Relaxed structures: P-3m1 TiSe2(0001) on P63/mmc Ho(0001)

7 cells of TiSe2(0001) on 7 of Ho(0001), with [5-1-40] along [5-4-10]; the film is strained by +1.4% and +1.4% in the plane and −0.6% along its normal. The learned potential PET-MAD placed the film on the substrate, for up to three pairs of terminations. DFT then relaxed up to 6 Å on each side of the interface, with the rest of the substrate held and the rest of the film rigid, and the same atoms of each slab alone.

The interface (35 Ho, 28 Se and 14 Ti atoms), relaxed in r2SCAN+rVV10:
77
Lattice="-1.7974 9.3393 0 -7.1894 -6.2262 0 0 0 35.84" pbc="T T F"
Ho -7.189 -2.088 6.619
Ho -3.594 -2.088 6.619
Ho -5.392 1.025 6.619
Ho -1.797 1.025 6.619
Ho -7.189 4.138 6.619
Ho -3.594 4.138 6.619
Ho -1.797 7.251 6.619
Ho -7.189 -4.154 9.376
Ho -5.391 -1.041 9.376
Ho -1.797 -1.041 9.376
Ho -7.189 2.073 9.376
Ho -3.594 2.073 9.376
Ho -5.391 5.186 9.376
Ho -1.797 5.186 9.376
Ho -7.189 -2.075 12.249
Ho -3.595 -2.075 12.249
Ho -5.392 1.038 12.249
Ho -1.797 1.038 12.249
Ho -7.189 4.151 12.249
Ho -3.595 4.151 12.249
Ho -1.797 7.264 12.249
Ho -7.245 -4.105 14.984
Ho -5.353 -1.06 15.044
Ho -7.201 1.98 15.017
Ho -5.33 5.209 15.005
Ho -1.768 -1.001 15.053
Ho -3.656 2.086 15.078
Ho -1.806 5.188 15.132
Ho -7.198 4.093 17.5
Ho -3.524 -2.174 17.836
Ho -7.044 -2.041 17.808
Ho -1.773 1.15 17.803
Ho -3.55 4.019 17.914
Ho -1.966 7.312 17.901
Ho -5.491 0.956 17.966
Se -4.981 -1.462 20.051
Se -1.429 -0.255 20.103
Se -7.58 0.71 20.123
Se -4.268 2.174 20.093
Se -1.126 3.343 20.083
Se -3.806 5.757 20.063
Se -7.154 4.337 20.2
Ti -3.554 0.154 21.637
Ti -7.428 -4.753 21.731
Ti -4.084 -3.359 21.723
Ti -6.957 -1.255 21.723
Ti -6.374 2.398 21.727
Ti -3.086 3.732 21.738
Ti -2.453 7.288 21.744
Se -2.766 -1.735 23.148
Se -5.598 0.432 23.114
Se -6.132 -3.11 23.202
Se -2.306 1.78 23.156
Se -8.403 2.693 23.223
Se -5.112 4.063 23.201
Se -1.768 5.337 23.207
Se -4.831 -1.454 26.206
Se -1.493 -0.12 26.206
Se -7.655 0.769 26.206
Se -4.318 2.104 26.206
Se -0.98 3.438 26.206
Se -7.142 4.327 26.206
Se -3.804 5.661 26.206
Ti -7.401 -4.729 27.71
Ti -4.063 -3.395 27.71
Ti -6.887 -1.171 27.71
Ti -3.549 0.163 27.71
Ti -6.374 2.387 27.71
Ti -3.036 3.721 27.71
Ti -2.522 7.279 27.71
Se -6.114 -3.086 29.209
Se -2.776 -1.752 29.209
Se -5.601 0.472 29.209
Se -2.263 1.806 29.209
Se -8.425 2.695 29.209
Se -5.087 4.03 29.209
Se -1.749 5.364 29.209

The strained slab of P-3m1 TiSe2(0001) alone (28 Se and 14 Ti atoms), relaxed in r2SCAN+rVV10:
42
Lattice="-1.7974 9.3393 0 -7.1894 -6.2262 0 0 0 22.4" pbc="T T F"
Se -4.843 -1.491 6.612
Se -1.506 -0.157 6.612
Se -7.668 0.733 6.611
Se -4.33 2.067 6.612
Se -0.992 3.401 6.612
Se -7.154 4.291 6.612
Se -3.816 5.625 6.613
Ti -7.422 -4.751 8.114
Ti -4.084 -3.417 8.116
Ti -6.908 -1.193 8.114
Ti -3.571 0.141 8.115
Ti -6.396 2.365 8.113
Ti -3.057 3.699 8.115
Ti -2.544 7.257 8.114
Se -6.131 -3.121 9.613
Se -2.793 -1.786 9.613
Se -5.618 0.437 9.612
Se -2.28 1.771 9.612
Se -8.442 2.661 9.612
Se -5.104 3.995 9.613
Se -1.766 5.329 9.613
Se -4.847 -1.491 12.667
Se -1.509 -0.157 12.667
Se -7.672 0.732 12.667
Se -4.334 2.067 12.667
Se -0.996 3.401 12.667
Se -7.158 4.29 12.667
Se -3.82 5.624 12.667
Ti -7.417 -4.766 14.171
Ti -4.079 -3.431 14.171
Ti -6.904 -1.208 14.171
Ti -3.566 0.126 14.171
Ti -6.39 2.35 14.171
Ti -3.052 3.684 14.171
Ti -2.539 7.242 14.171
Se -6.13 -3.123 15.67
Se -2.792 -1.789 15.67
Se -5.617 0.435 15.67
Se -2.279 1.769 15.67
Se -8.441 2.658 15.67
Se -5.103 3.993 15.67
Se -1.765 5.327 15.67
